Relaxed structures: Pm-3m Cu3Au(100) on I4/mcm Zr2Si(101)

6 cells of Cu3Au(100) on 3 of Zr2Si(101), with [01-2] along [10-1]; the film is strained by +5.0% and −3.8% in the plane and +0.0% along its normal. The learned potential PET-MAD placed the film on the substrate, for up to three pairs of terminations. DFT then relaxed up to 6 Å on each side of the interface, with the rest of the substrate held and the rest of the film rigid, and the same atoms of each slab alone.

The interface (24 Au, 72 Cu, 18 Si and 36 Zr atoms), relaxed in r2SCAN+rVV10:
150
Lattice="6.6733 5.2154 0 -9.4507 5.2154 0 0 0 40.32" pbc="T T F"
Zr -4.979 3.161 7.401
Zr 0.395 3.161 7.401
Zr -3.681 8.377 7.401
Si 0.421 0.385 7.613
Si -3.654 5.601 7.613
Si 1.72 5.601 7.613
Zr -6.328 6.293 8.098
Zr -0.954 6.293 8.098
Zr 4.421 6.293 8.098
Zr -2.208 3.783 9.303
Zr 3.167 3.783 9.303
Zr -0.91 8.998 9.303
Si -4.898 4.581 9.721
Si 0.476 4.581 9.721
Si 5.851 4.581 9.721
Zr 0.58 1.792 10.081
Zr -3.496 7.008 10.081
Zr 1.879 7.008 10.081
Zr -6.297 6.343 11.395
Zr -0.922 6.343 11.395
Zr 4.452 6.343 11.395
Si -6.202 3.555 11.776
Si -0.828 3.555 11.776
Si 4.547 3.556 11.776
Zr -3.517 4.331 12.161
Zr 1.858 4.331 12.161
Zr -2.218 9.546 12.161
Zr -3.511 6.962 13.433
Zr 0.538 1.749 13.458
Zr 1.865 6.972 13.482
Si 3.22 2.533 13.802
Si -0.826 7.733 13.845
Si -2.126 2.53 13.869
Zr -6.106 4.943 14.215
Zr -0.727 4.942 14.237
Zr 4.639 4.959 14.236
Zr 1.832 4.306 15.546
Zr -2.241 9.515 15.516
Zr -3.534 4.283 15.558
Si -7.524 6.707 15.865
Si -2.121 6.71 15.894
Si 3.236 6.754 16.001
Zr -4.83 7.468 16.143
Zr -0.752 2.28 16.33
Zr 0.549 7.489 16.301
Zr -6.116 4.965 17.539
Zr 4.607 4.878 17.561
Zr -0.758 4.996 17.676
Si -3.468 5.668 17.876
Si -8.855 5.658 18.024
Si 1.924 5.709 17.998
Zr 2.084 2.905 18.208
Zr -1.896 8.157 18.285
Zr -3.467 2.967 18.582
Cu -4.489 7.554 18.749
Cu -1.014 1.686 19.228
Cu 0.507 7.346 19.366
Cu -7.482 5.195 19.906
Cu 3.362 5.626 19.942
Cu -2.445 6.06 19.904
Cu 0.916 4.856 19.989
Cu -4.934 5.546 19.966
Cu -3.56 9.598 19.984
Cu -1.293 3.862 20.121
Cu 3.611 3.201 20.333
Cu 1.07 2.357 20.469
Cu -1.579 8.295 21.27
Au -2.611 2.22 21.633
Au -5.83 3.84 21.565
Cu 1.622 6.612 21.75
Au -3.941 7.384 21.708
Cu -3.328 4.742 21.828
Au -0.825 5.806 21.798
Cu -6.497 6.52 21.845
Au 0.407 0.41 21.935
Au 2.168 4.061 22.093
Cu 4.635 4.835 22.06
Cu -0.266 3.167 22.251
Cu -4.274 3.096 23.578
Cu -7.322 4.785 23.613
Cu -4.906 5.654 23.609
Cu -0.043 7.512 23.63
Cu -1.154 1.365 23.71
Cu 1.411 2.141 23.73
Cu -1.903 4.032 23.729
Cu 3.087 5.816 23.727
Cu -2.474 6.577 23.662
Cu -5.585 8.199 23.659
Cu -3.136 9.086 23.678
Cu 0.617 4.972 23.77
Au 0.47 0.494 25.531
Au -2.68 2.232 25.531
Cu -0.224 3.102 25.531
Au -5.83 3.971 25.531
Au 2.232 3.971 25.531
Cu -3.375 4.84 25.531
Cu 4.687 4.84 25.531
Au -0.919 5.71 25.531
Cu -6.525 6.579 25.531
Cu 1.537 6.579 25.531
Au -4.069 7.448 25.531
Cu -1.613 8.317 25.531
Cu -1.105 1.363 27.394
Cu 1.351 2.232 27.394
Cu -4.255 3.102 27.394
Cu 3.807 3.102 27.394
Cu -1.799 3.971 27.394
Cu -7.405 4.84 27.394
Cu 0.656 4.84 27.394
Cu -4.95 5.71 27.394
Cu 3.112 5.71 27.394
Cu -2.494 6.579 27.394
Cu -0.038 7.448 27.394
Cu -3.188 9.186 27.394
Au 0.47 0.494 29.235
Au -2.68 2.232 29.235
Cu -0.225 3.1 29.243
Au -5.83 3.97 29.235
Au 2.232 3.971 29.235
Cu -3.375 4.839 29.243
Cu 4.687 4.839 29.243
Au -0.919 5.709 29.235
Cu -6.525 6.577 29.243
Cu 1.537 6.577 29.243
Au -4.069 7.447 29.235
Cu -1.613 8.316 29.243
Cu -1.107 1.358 31.104
Cu 1.35 2.231 31.083
Cu -4.258 3.097 31.104
Cu 3.804 3.097 31.104
Cu -1.801 3.969 31.083
Cu -7.408 4.835 31.104
Cu 0.654 4.835 31.104
Cu -4.951 5.708 31.083
Cu 3.111 5.708 31.083
Cu -2.496 6.574 31.104
Cu -0.039 7.446 31.083
Cu -3.189 9.185 31.083
Cu -0.226 3.1 32.812
Cu -3.377 4.838 32.812
Cu 4.685 4.838 32.812
Cu -6.527 6.577 32.812
Cu 1.535 6.577 32.812
Cu -1.615 8.315 32.812
Au 0.467 0.494 32.953
Au -2.683 2.232 32.953
Au -5.833 3.971 32.953
Au 2.229 3.971 32.953
Au -0.921 5.709 32.953
Au -4.072 7.448 32.953

The strained slab of Pm-3m Cu3Au(100) alone (24 Au and 72 Cu atoms), relaxed in r2SCAN+rVV10:
96
Lattice="6.6733 5.2154 0 -9.4507 5.2154 0 0 0 26.88" pbc="T T F"
Cu -1.103 1.357 6.961
Cu 1.353 2.227 7.017
Cu -4.253 3.095 6.961
Cu 3.809 3.095 6.961
Cu -1.798 3.965 7.017
Cu -7.403 4.834 6.961
Cu 0.659 4.834 6.961
Cu -4.948 5.704 7.017
Cu 3.114 5.704 7.017
Cu -2.492 6.572 6.961
Cu -0.036 7.442 7.017
Cu -3.186 9.181 7.017
Au 0.474 0.489 8.788
Au -2.676 2.227 8.788
Cu -0.222 3.096 8.79
Au -5.827 3.966 8.788
Au 2.235 3.966 8.788
Cu -3.372 4.835 8.79
Cu 4.69 4.835 8.79
Au -0.915 5.704 8.788
Cu -6.522 6.573 8.79
Cu 1.54 6.573 8.79
Au -4.065 7.443 8.788
Cu -1.61 8.312 8.79
Cu -1.102 1.357 10.648
Cu 1.353 2.227 10.65
Cu -4.252 3.096 10.648
Cu 3.81 3.096 10.648
Cu -1.797 3.966 10.65
Cu -7.402 4.834 10.648
Cu 0.66 4.834 10.648
Cu -4.948 5.704 10.65
Cu 3.114 5.704 10.65
Cu -2.491 6.573 10.648
Cu -0.036 7.443 10.65
Cu -3.186 9.181 10.65
Au 0.475 0.489 12.498
Au -2.675 2.228 12.498
Cu -0.22 3.097 12.498
Au -5.826 3.966 12.498
Au 2.236 3.966 12.498
Cu -3.37 4.835 12.498
Cu 4.692 4.835 12.498
Au -0.914 5.705 12.498
Cu -6.52 6.574 12.498
Cu 1.542 6.574 12.498
Au -4.064 7.443 12.498
Cu -1.608 8.312 12.498
Cu -1.1 1.358 14.361
Cu 1.356 2.228 14.361
Cu -4.25 3.097 14.361
Cu 3.811 3.097 14.361
Cu -1.795 3.966 14.361
Cu -7.401 4.835 14.361
Cu 0.661 4.835 14.361
Cu -4.945 5.705 14.361
Cu 3.117 5.705 14.361
Cu -2.489 6.574 14.361
Cu -0.033 7.443 14.361
Cu -3.183 9.181 14.361
Au 0.475 0.489 16.202
Au -2.675 2.227 16.202
Cu -0.22 3.095 16.21
Au -5.826 3.966 16.202
Au 2.236 3.966 16.202
Cu -3.37 4.834 16.21
Cu 4.692 4.834 16.21
Au -0.914 5.704 16.202
Cu -6.52 6.572 16.21
Cu 1.542 6.572 16.21
Au -4.064 7.443 16.202
Cu -1.608 8.311 16.21
Cu 1.354 2.226 18.049
Cu -1.796 3.964 18.049
Cu -4.946 5.703 18.049
Cu 3.116 5.703 18.049
Cu -0.034 7.441 18.049
Cu -3.185 9.18 18.049
Cu -1.103 1.353 18.07
Cu -4.253 3.092 18.07
Cu 3.809 3.092 18.07
Cu -7.403 4.83 18.07
Cu 0.659 4.83 18.07
Cu -2.491 6.569 18.07
Cu -0.222 3.095 19.779
Cu -3.372 4.833 19.779
Cu 4.69 4.833 19.779
Cu -6.522 6.572 19.779
Cu 1.54 6.572 19.779
Cu -1.61 8.31 19.779
Au 0.472 0.489 19.919
Au -2.678 2.228 19.919
Au -5.828 3.966 19.919
Au 2.233 3.966 19.919
Au -0.917 5.705 19.919
Au -4.067 7.443 19.919

The interface (24 Au, 72 Cu, 18 Si and 36 Zr atoms), relaxed in r2SCAN+rVV10:
150
Lattice="6.6733 5.2154 0 -9.4507 5.2154 0 0 0 40.32" pbc="T T F"
Zr -4.979 3.161 7.309
Zr 0.395 3.161 7.309
Zr -3.681 8.377 7.309
Si 0.421 0.385 7.521
Si -3.654 5.601 7.521
Si 1.72 5.601 7.521
Zr -6.328 6.293 8.006
Zr -0.954 6.293 8.006
Zr 4.421 6.293 8.006
Zr -2.208 3.783 9.211
Zr 3.167 3.783 9.211
Zr -0.91 8.998 9.211
Si -4.898 4.581 9.629
Si 0.476 4.581 9.629
Si 5.851 4.581 9.629
Zr 0.58 1.792 9.989
Zr -3.496 7.008 9.989
Zr 1.879 7.008 9.989
Zr -6.297 6.343 11.303
Zr -0.922 6.343 11.303
Zr 4.452 6.343 11.303
Si -6.202 3.555 11.684
Si -0.828 3.555 11.684
Si 4.547 3.556 11.684
Zr -3.517 4.331 12.069
Zr 1.858 4.331 12.069
Zr -2.218 9.546 12.069
Zr 0.551 1.754 13.359
Zr -3.514 6.965 13.358
Zr 1.851 6.967 13.377
Si 3.236 2.529 13.739
Si -2.145 2.529 13.754
Si -0.826 7.731 13.757
Zr -6.104 4.944 14.133
Zr -0.725 4.941 14.141
Zr 4.647 4.95 14.136
Zr -2.23 9.52 15.431
Zr -3.546 4.298 15.479
Zr 1.828 4.305 15.451
Si -7.494 6.721 15.79
Si -2.112 6.707 15.804
Si 3.249 6.732 15.815
Zr -4.81 7.494 16.139
Zr -0.738 2.27 16.154
Zr 0.561 7.48 16.205
Zr -6.115 4.988 17.489
Zr 4.644 4.953 17.478
Zr -0.792 4.955 17.645
Si -8.755 5.66 17.927
Si -3.457 5.733 17.883
Si 1.865 5.655 17.963
Zr 2.123 2.962 18.125
Zr -1.987 8.123 18.145
Zr -3.452 2.903 18.234
Cu -0.818 1.948 18.836
Cu -4.704 7.578 18.925
Au 0.424 7.411 19.407
Cu -7.419 4.641 20.035
Au 3.378 5.569 20.04
Cu -2.358 6.248 20.017
Au -3.422 9.627 19.99
Cu 0.813 4.65 20.082
Au -4.874 5.22 20.055
Au -1.66 3.785 20.243
Au 1.314 1.877 20.392
Cu -4.048 2.835 20.875
Cu -1.611 8.042 21.604
Cu -4.009 7.287 21.735
Cu 2.406 3.729 21.914
Cu -5.99 3.75 21.923
Cu -0.812 5.626 21.906
Cu 1.567 6.199 21.929
Cu -6.347 6.294 21.949
Cu -2.202 1.79 21.97
Cu -3.206 4.829 22.023
Cu -0.023 3.113 22.069
Cu 4.726 4.522 22.074
Cu -8.889 5.364 22.114
Cu -4.161 2.856 23.601
Au 1.485 1.991 23.804
Au -1.717 3.726 23.817
Au -4.845 5.458 23.822
Au 3.203 5.488 23.828
Cu -2.384 6.346 23.815
Au 0.039 7.242 23.767
Cu -5.523 8.048 23.8
Au -3.056 8.851 23.788
Cu -0.959 1.092 23.921
Cu -7.301 4.595 23.875
Cu 0.755 4.643 23.851
Cu -2.573 1.984 25.659
Cu -0.117 2.853 25.659
Cu -5.723 3.722 25.659
Cu 2.339 3.722 25.659
Cu -3.268 4.591 25.659
Cu 4.794 4.591 25.659
Cu -8.874 5.461 25.659
Cu -0.812 5.461 25.659
Cu -6.418 6.33 25.659
Cu 1.644 6.33 25.659
Cu -3.962 7.199 25.659
Cu -1.506 8.068 25.659
Cu -0.998 1.114 27.522
Au 1.458 1.984 27.522
Cu -4.148 2.853 27.522
Au -1.692 3.722 27.522
Cu -7.298 4.591 27.522
Cu 0.763 4.591 27.522
Au -4.843 5.461 27.522
Au 3.219 5.461 27.522
Cu -2.387 6.33 27.522
Au 0.069 7.199 27.522
Cu -5.537 8.068 27.522
Au -3.081 8.938 27.522
Cu -2.581 1.985 29.371
Cu -0.12 2.849 29.372
Cu -5.731 3.723 29.371
Cu 2.331 3.723 29.371
Cu -3.27 4.588 29.372
Cu 4.792 4.588 29.372
Cu -8.881 5.462 29.371
Cu -0.819 5.462 29.371
Cu -6.42 6.326 29.372
Cu 1.642 6.326 29.372
Cu -3.969 7.2 29.371
Cu -1.509 8.065 29.372
Cu -1 1.115 31.232
Au 1.458 1.984 31.232
Cu -4.15 2.853 31.232
Au -1.692 3.722 31.232
Cu -7.3 4.592 31.232
Cu 0.762 4.592 31.232
Au -4.842 5.461 31.232
Au 3.22 5.461 31.232
Cu -2.388 6.33 31.232
Au 0.07 7.199 31.232
Cu -5.538 8.069 31.232
Au -3.081 8.938 31.232
Cu -2.577 1.982 33.004
Cu -5.727 3.721 33.004
Cu 2.335 3.721 33.004
Cu -8.877 5.459 33.004
Cu -0.815 5.459 33.004
Cu -3.965 7.198 33.004
Cu -0.121 2.849 33.06
Cu -3.271 4.587 33.06
Cu 4.791 4.587 33.06
Cu -6.421 6.326 33.06
Cu 1.641 6.326 33.06
Cu -1.509 8.064 33.06

The strained slab of Pm-3m Cu3Au(100) alone (24 Au and 72 Cu atoms), relaxed in r2SCAN+rVV10:
96
Lattice="6.6733 5.2154 0 -9.4507 5.2154 0 0 0 26.88" pbc="T T F"
Au 1.471 1.986 6.961
Au -1.679 3.724 6.961
Au -4.83 5.463 6.961
Au 3.232 5.463 6.961
Au 0.082 7.201 6.961
Au -3.068 8.94 6.961
Cu -0.984 1.117 7.1
Cu -4.135 2.855 7.1
Cu -7.285 4.594 7.1
Cu 0.777 4.594 7.1
Cu -2.373 6.332 7.1
Cu -5.523 8.071 7.1
Cu -2.56 1.986 8.831
Cu -0.102 2.854 8.809
Cu -5.71 3.724 8.831
Cu 2.352 3.724 8.831
Cu -3.253 4.593 8.809
Cu 4.809 4.593 8.809
Cu -8.86 5.463 8.831
Cu -0.798 5.463 8.831
Cu -6.403 6.331 8.809
Cu 1.659 6.331 8.809
Cu -3.949 7.201 8.831
Cu -1.491 8.069 8.809
Cu -0.982 1.116 10.672
Au 1.474 1.986 10.677
Cu -4.133 2.855 10.672
Au -1.676 3.724 10.677
Cu -7.283 4.593 10.672
Cu 0.779 4.593 10.672
Au -4.826 5.463 10.677
Au 3.236 5.463 10.677
Cu -2.371 6.332 10.672
Au 0.086 7.201 10.677
Cu -5.521 8.07 10.672
Au -3.065 8.94 10.677
Cu -2.558 1.986 12.519
Cu -0.102 2.855 12.519
Cu -5.708 3.724 12.519
Cu 2.354 3.724 12.519
Cu -3.252 4.593 12.519
Cu 4.81 4.593 12.519
Cu -8.858 5.463 12.519
Cu -0.796 5.463 12.519
Cu -6.402 6.332 12.519
Cu 1.66 6.332 12.519
Cu -3.946 7.201 12.519
Cu -1.49 8.07 12.519
Cu -0.982 1.116 14.381
Au 1.473 1.986 14.381
Cu -4.133 2.855 14.381
Au -1.677 3.724 14.381
Cu -7.283 4.593 14.381
Cu 0.779 4.593 14.381
Au -4.827 5.463 14.381
Au 3.235 5.463 14.381
Cu -2.371 6.332 14.381
Au 0.085 7.201 14.381
Cu -5.521 8.07 14.381
Au -3.065 8.94 14.381
Cu -2.565 1.987 16.23
Cu -0.104 2.851 16.231
Cu -5.715 3.725 16.23
Cu 2.347 3.725 16.23
Cu -3.254 4.59 16.231
Cu 4.808 4.59 16.231
Cu -8.866 5.464 16.23
Cu -0.803 5.464 16.23
Cu -6.405 6.328 16.231
Cu 1.657 6.328 16.231
Cu -3.954 7.202 16.23
Cu -1.493 8.067 16.231
Cu -0.984 1.117 18.092
Au 1.474 1.986 18.092
Cu -4.134 2.855 18.092
Au -1.676 3.724 18.092
Cu -7.284 4.594 18.092
Cu 0.777 4.594 18.092
Au -4.827 5.463 18.092
Au 3.235 5.463 18.092
Cu -2.373 6.332 18.092
Au 0.085 7.201 18.092
Cu -5.523 8.071 18.092
Au -3.065 8.94 18.092
Cu -2.561 1.984 19.863
Cu -0.105 2.851 19.919
Cu -5.711 3.723 19.863
Cu 2.351 3.723 19.863
Cu -3.255 4.589 19.919
Cu 4.807 4.589 19.919
Cu -8.861 5.461 19.863
Cu -0.8 5.461 19.863
Cu -6.405 6.328 19.919
Cu 1.656 6.328 19.919
Cu -3.95 7.2 19.863
Cu -1.494 8.066 19.919
